Relaxed structures: I4/mmm In(001) on P4132 Ta3Al2C(100)

9 cells of In(001) on 2 of Ta3Al2C(100), with [010] along [011]; the film is strained by +0.4% and +0.4% in the plane and −0.6% along its normal. The learned potential PET-MAD placed the film on the substrate, for up to three pairs of terminations. DFT then relaxed up to 6 Å on each side of the interface, with the rest of the substrate held and the rest of the film rigid, and the same atoms of each slab alone.

The interface (Al28C14In45Ta42), relaxed in r2SCAN+rVV10:
129
Lattice="7.0432 7.0432 0 -7.0432 7.0432 0 0 0 35.84" pbc="T T F"
Al -1.196 1.212 6.701
Al -1.196 8.256 6.701
Ta -3.662 9.696 6.676
Ta 3.382 9.696 6.676
C -2.629 4.303 7.11
C -2.629 11.347 7.11
Al 0.64 3.128 7.313
Ta -5.612 7.454 7.333
Ta 1.431 7.454 7.333
Al 0.64 10.172 7.313
Ta -1.05 5.542 7.673
Ta -1.05 12.586 7.673
Ta -4.342 4.992 8.287
Ta 2.701 4.992 8.287
Al -3.039 7.538 8.423
Al 4.004 7.538 8.423
C 0.846 6.098 8.778
C 0.846 13.141 8.778
Ta -2.077 3.182 8.933
Ta -2.077 10.225 8.933
Al 2.246 2.286 9.237
Al 2.246 9.329 9.237
Ta -0.327 0.844 9.449
Ta -0.327 7.887 9.449
Ta 0.313 4.438 10.032
Ta 0.313 11.481 10.032
Al -2.271 5.801 10.219
Al 4.772 5.801 10.219
C -0.837 2.636 10.614
Ta -4.973 6.735 10.605
Ta 2.07 6.735 10.605
C -0.838 9.679 10.614
Al -4.025 4.031 10.998
Al 3.018 4.031 10.998
Ta -2.631 8.489 11.207
Ta 4.412 8.489 11.207
Ta 0.88 2.08 11.814
Ta 0.88 9.123 11.814
Al -0.494 6.549 11.989
Al 6.549 6.549 11.989
Ta -1.442 3.84 12.375
C -4.402 7.924 12.375
C 2.641 7.924 12.375
Ta -1.442 10.884 12.375
Al 1.267 4.788 12.762
Al 1.267 11.832 12.762
Ta -3.203 6.179 12.929
Ta 3.846 6.174 12.93
Ta -3.836 9.701 13.568
Ta 3.197 9.703 13.556
Al -1.249 1.277 13.752
Al -1.254 8.32 13.76
C -2.654 4.444 14.123
C 4.411 4.437 14.137
Ta -5.595 7.37 14.159
Ta 1.448 7.367 14.153
Al 0.507 3.03 14.544
Al 0.497 10.081 14.553
Ta -0.871 5.606 14.719
Ta -0.848 12.648 14.731
Ta -4.4 4.989 15.339
Ta 2.643 4.975 15.32
Al -3.019 7.56 15.501
Al 4.035 7.566 15.487
Ta -2.1 3.21 15.818
C 0.828 6.129 15.933
Ta -2.1 10.257 15.862
C 0.863 13.197 15.983
Al -4.781 9.302 16.286
Al 2.268 9.308 16.258
Ta -0.282 0.93 16.512
Ta -0.301 7.965 16.521
Ta 0.255 4.297 17.118
Ta 0.253 11.384 17.145
Al 4.813 5.864 17.242
Al -2.209 5.885 17.264
Ta 2.145 6.761 17.472
Ta -4.906 6.694 17.643
C -1.023 2.699 17.671
C -1.001 9.737 17.745
Al -3.943 4.047 17.976
Al 2.973 4.12 18.015
Ta -2.678 8.555 18.128
Ta 4.355 8.554 18.128
In 1.355 9.031 19.021
In 1.463 2.104 19.078
In -0.192 6.402 19.267
In 6.54 6.862 19.294
In -1.716 10.95 19.633
In -1.581 3.777 19.682
In 3.341 6.35 20.062
In 1.411 11.923 20.112
In -3.181 6.642 20.199
In 4.876 8.352 21.627
In 0.437 2.857 21.766
In -2.86 9.243 21.906
In 1.913 9.644 22.041
In -0.182 7.461 22.062
In 2.103 5.15 22.328
In -5.466 7.15 22.348
In -2.819 4.702 22.41
In -0.795 11.851 22.368
In 1.682 2.371 24.649
In -0.665 4.719 24.649
In 4.03 4.719 24.649
In -3.013 7.067 24.649
In 1.682 7.067 24.649
In 6.378 7.067 24.649
In -0.665 9.414 24.649
In 4.03 9.414 24.649
In 1.682 11.762 24.649
In -0.664 2.366 26.991
In -3.012 4.713 26.991
In 1.683 4.713 26.991
In -5.36 7.061 26.991
In -0.664 7.061 26.991
In 4.031 7.061 26.991
In -3.012 9.409 26.991
In 1.683 9.409 26.991
In -0.664 11.757 26.991
In 1.683 2.37 29.335
In -0.664 4.718 29.335
In 4.031 4.718 29.335
In -3.012 7.065 29.335
In 1.683 7.065 29.335
In 6.379 7.065 29.335
In -0.664 9.413 29.335
In 4.031 9.413 29.335
In 1.683 11.761 29.335

The strained slab of I4/mmm In(001) alone (In45), relaxed in r2SCAN+rVV10:
45
Lattice="7.0432 7.0432 0 -7.0432 7.0432 0 0 0 22.4" pbc="T T F"
In -0.609 4.789 6.347
In 4.085 4.79 6.349
In 1.739 11.829 6.346
In 1.735 2.443 6.351
In -2.959 7.135 6.354
In 1.74 7.144 6.351
In 6.433 7.135 6.351
In -0.616 9.481 6.351
In 4.085 9.478 6.354
In -0.609 2.438 8.814
In -2.951 4.787 8.811
In 1.74 4.787 8.81
In -5.303 7.133 8.812
In -0.602 7.134 8.814
In 4.082 7.135 8.817
In -2.957 9.481 8.815
In 1.735 9.494 8.814
In -0.611 11.834 8.81
In 1.743 2.436 11.198
In -0.605 4.784 11.198
In 4.09 4.784 11.198
In -2.953 7.131 11.198
In 1.743 7.131 11.198
In 6.438 7.131 11.198
In -0.605 9.479 11.198
In 4.09 9.479 11.198
In 1.743 11.827 11.198
In -0.604 2.431 13.541
In -2.952 4.778 13.541
In 1.744 4.778 13.541
In -5.299 7.126 13.541
In -0.604 7.126 13.541
In 4.091 7.126 13.541
In -2.952 9.474 13.541
In 1.744 9.474 13.541
In -0.604 11.822 13.541
In 1.744 2.435 15.885
In -0.604 4.782 15.885
In 4.092 4.782 15.885
In -2.951 7.13 15.885
In 1.744 7.13 15.885
In 6.439 7.13 15.885
In -0.604 9.478 15.885
In 4.092 9.478 15.885
In 1.744 11.826 15.885

The interface (Al28C14In45Ta42), relaxed in r2SCAN+rVV10:
129
Lattice="7.0432 7.0432 0 -7.0432 7.0432 0 0 0 35.84" pbc="T T F"
Al -4.822 9.102 6.524
Al 2.221 9.102 6.524
Ta -0.221 0.896 6.802
Ta -0.221 7.939 6.802
Ta 0.292 4.331 7.329
Al -2.226 5.961 7.317
Al 4.817 5.961 7.317
Ta 0.292 11.374 7.329
C -0.906 2.657 7.746
C -0.906 9.7 7.746
Ta -5.013 6.684 7.986
Ta 2.03 6.684 7.986
Al -4.01 4.02 8.113
Al 3.033 4.02 8.113
Ta -2.635 8.544 8.386
Ta 4.408 8.544 8.386
Ta 0.87 2.084 9.085
Ta 0.87 9.127 9.085
Al -0.499 6.517 9.174
Al -0.499 13.56 9.174
Ta -1.425 3.837 9.571
C -4.397 7.935 9.597
C 2.646 7.935 9.597
Ta -1.425 10.88 9.571
Al 1.283 4.765 9.963
Al 1.283 11.808 9.963
Ta -3.199 6.162 10.154
Ta 3.844 6.162 10.154
Ta -3.829 9.683 10.786
Ta 3.214 9.683 10.786
Al -1.266 8.3 10.955
Al 5.777 8.3 10.955
C -2.635 4.403 11.346
C -2.635 11.446 11.346
Ta -5.593 7.355 11.365
Ta 1.45 7.355 11.365
Al 0.495 3.026 11.748
Al 0.495 10.069 11.748
Ta -0.88 5.601 11.912
Ta -0.88 12.644 11.912
Ta -4.402 4.963 12.55
Ta 2.641 4.963 12.55
Al -3.028 7.537 12.725
Al 4.016 7.537 12.725
Ta -2.086 3.208 13.12
C 0.884 6.15 13.122
Ta -2.082 10.255 13.126
C 0.885 13.199 13.123
Al -4.789 9.295 13.511
Al 2.254 9.295 13.51
Ta -0.323 0.873 13.668
Ta -0.321 7.905 13.672
Ta 0.326 4.389 14.306
Ta 0.335 11.438 14.302
Al -2.274 5.765 14.504
Al 4.768 5.766 14.491
C -0.885 2.604 14.877
Ta -4.977 6.717 14.92
Ta 2.066 6.71 14.91
C -0.866 9.643 14.859
Al 3.018 4.002 15.269
Al 3.008 11.05 15.274
Ta 4.377 8.482 15.448
Ta -2.649 8.483 15.471
Ta 0.868 2.091 16.096
Ta 0.856 9.12 16.103
Al -0.508 6.539 16.212
Al -0.503 13.572 16.195
Ta -1.478 10.87 16.515
Ta -1.466 3.813 16.571
C 2.651 7.936 16.669
C -4.374 7.951 16.677
Al 1.263 4.719 17.018
Al 1.272 11.747 17.078
Ta -3.238 6.118 17.325
Ta 3.839 6.123 17.279
Ta -3.729 9.636 17.901
Ta 3.284 9.655 17.852
Al -1.225 8.313 18.019
Al 5.75 8.283 17.966
Ta 1.419 7.192 18.229
Ta -5.672 7.261 18.188
C -2.667 4.378 18.328
C -2.593 11.424 18.308
In 0.607 2.874 19.176
In -0.841 5.531 19.183
In -0.724 12.533 19.184
In 0.805 9.861 19.34
In 2.618 4.971 19.828
In -3.578 7.45 20.09
In 3.73 7.793 20.079
In -3.456 3.934 20.502
In -2.017 9.98 20.516
In 0.246 0.612 21.174
In 0.841 7.18 21.275
In -0.34 4.381 22.029
In 4.841 5.619 22.177
In -4.986 5.601 22.319
In 2.441 3.013 22.36
In 4.894 9.046 22.479
In 0.284 9.893 22.518
In -2.002 7.246 22.573
In 0.367 2.584 24.823
In -1.981 4.932 24.823
In 2.714 4.932 24.823
In -4.329 7.279 24.823
In 0.367 7.279 24.823
In 5.062 7.279 24.823
In -1.981 9.627 24.823
In 2.715 9.627 24.823
In 0.367 11.975 24.823
In -1.98 2.579 27.166
In -4.328 4.926 27.166
In 0.368 4.926 27.166
In -6.675 7.274 27.166
In -1.98 7.274 27.166
In 2.715 7.274 27.166
In -4.328 9.622 27.166
In 0.368 9.622 27.166
In -1.98 11.97 27.166
In 0.368 2.583 29.509
In -1.98 4.93 29.509
In 2.716 4.93 29.509
In -4.327 7.278 29.509
In 0.368 7.278 29.509
In 5.064 7.278 29.509
In -1.98 9.626 29.509
In 2.716 9.626 29.509
In 0.368 11.974 29.509

The interface (Al28C14In45Ta42), relaxed in r2SCAN+rVV10:
129
Lattice="7.0432 7.0432 0 -7.0432 7.0432 0 0 0 35.84" pbc="T T F"
C -2.559 4.613 6.641
C 4.484 4.613 6.641
Ta -5.476 7.379 6.627
Ta 1.567 7.379 6.627
Al 0.409 2.927 6.729
Al 0.409 9.97 6.729
Ta -0.728 5.473 6.867
Ta -0.728 12.516 6.867
Ta -4.422 4.923 7.44
Ta 2.621 4.923 7.44
Al -2.911 7.565 7.576
Al 4.132 7.565 7.576
C -6.141 6.148 8.119
C 0.902 6.148 8.119
Ta -2.094 3.265 8.202
Ta -2.094 10.308 8.202
Al -4.772 9.302 8.51
Al 2.271 9.302 8.51
Ta -0.341 0.856 8.646
Ta -0.341 7.899 8.646
Ta 0.315 4.433 9.3
Ta 0.315 11.476 9.3
Al -2.276 5.817 9.463
Al 4.767 5.817 9.463
C -0.85 2.637 9.855
Ta -4.952 6.721 9.864
Ta 2.091 6.721 9.864
C -0.85 9.68 9.855
Al -4.024 4.032 10.245
Al 3.019 4.032 10.245
Ta -2.628 8.48 10.435
Ta 4.415 8.48 10.435
Ta 0.874 2.072 11.064
Ta 0.874 9.115 11.064
Al -0.494 6.548 11.232
Al -0.494 13.591 11.232
Ta -1.442 3.84 11.616
C -4.402 7.924 11.616
C 2.641 7.924 11.616
Ta -1.442 10.884 11.616
Al 1.267 4.788 12.002
Al 1.267 11.832 12.002
Ta -3.203 6.163 12.177
Ta 3.84 6.163 12.177
Ta -3.846 9.688 12.822
Ta 3.204 9.688 12.823
Al -1.267 8.301 12.999
Al 5.775 8.309 12.988
C -2.641 4.401 13.391
C 4.395 4.396 13.389
Ta -5.592 7.361 13.369
Ta 1.453 7.366 13.387
Al 0.499 3.027 13.784
Al 0.498 10.067 13.777
Ta -0.887 12.623 13.936
Ta -0.878 5.583 13.958
Ta -4.405 4.972 14.59
Ta 2.626 4.964 14.599
Al 4.005 7.554 14.745
Al -3.031 7.543 14.757
C 0.879 13.205 15.148
Ta -2.094 3.186 15.172
C 0.882 6.159 15.181
Ta -2.111 10.227 15.173
Ta -0.342 0.843 15.641
Al -4.796 9.278 15.573
Al 2.244 9.277 15.568
Ta -0.332 7.891 15.684
Ta 0.261 11.422 16.345
Ta 0.257 4.385 16.41
Al 4.777 5.792 16.444
Al -2.248 5.807 16.501
Ta -4.938 6.732 16.843
C -0.909 2.623 16.915
Ta 2.122 6.76 16.851
C -0.928 9.714 16.921
Al 2.876 3.981 17.334
Al 2.935 11.039 17.265
Ta -2.632 8.531 17.476
Ta 4.42 8.512 17.471
Ta 0.832 1.992 18.006
Ta 0.815 9.109 18.005
Al -0.428 6.615 18.243
Al 6.603 6.613 18.152
In 4.174 5.621 19.225
In 0.976 11.726 19.345
In -3.391 6.377 19.387
In 0.179 4.309 19.591
In 3.399 9.957 19.833
In 1.926 7.273 19.947
In -4.108 9.671 19.96
In -1.195 8.85 20.13
In -1.109 1.471 20.158
In -0.958 12.439 21.614
In -5.622 7.446 21.731
In -0.918 6.343 21.768
In -3.582 4.92 22.028
In 2.188 5.06 22.044
In 1.177 9.611 21.955
In 4.082 7.685 22.386
In -0.457 3.198 22.496
In -2.583 9.929 22.541
In -0.331 0.675 24.678
In -2.678 3.023 24.678
In 2.017 3.023 24.678
In -5.026 5.371 24.678
In -0.33 5.371 24.678
In 4.365 5.371 24.678
In -2.678 7.718 24.678
In 2.017 7.718 24.678
In -0.331 10.066 24.678
In -0.329 3.018 27.02
In -2.677 5.365 27.02
In 2.018 5.365 27.02
In -5.025 7.713 27.02
In -0.33 7.713 27.02
In 4.366 7.713 27.02
In -2.677 10.061 27.02
In 2.018 10.061 27.02
In -0.329 12.409 27.02
In -0.329 0.674 29.364
In -2.677 3.022 29.364
In 2.019 3.022 29.364
In -5.025 5.369 29.364
In -0.329 5.369 29.364
In 4.366 5.369 29.364
In -2.677 7.717 29.364
In 2.018 7.717 29.364
In -0.329 10.065 29.364
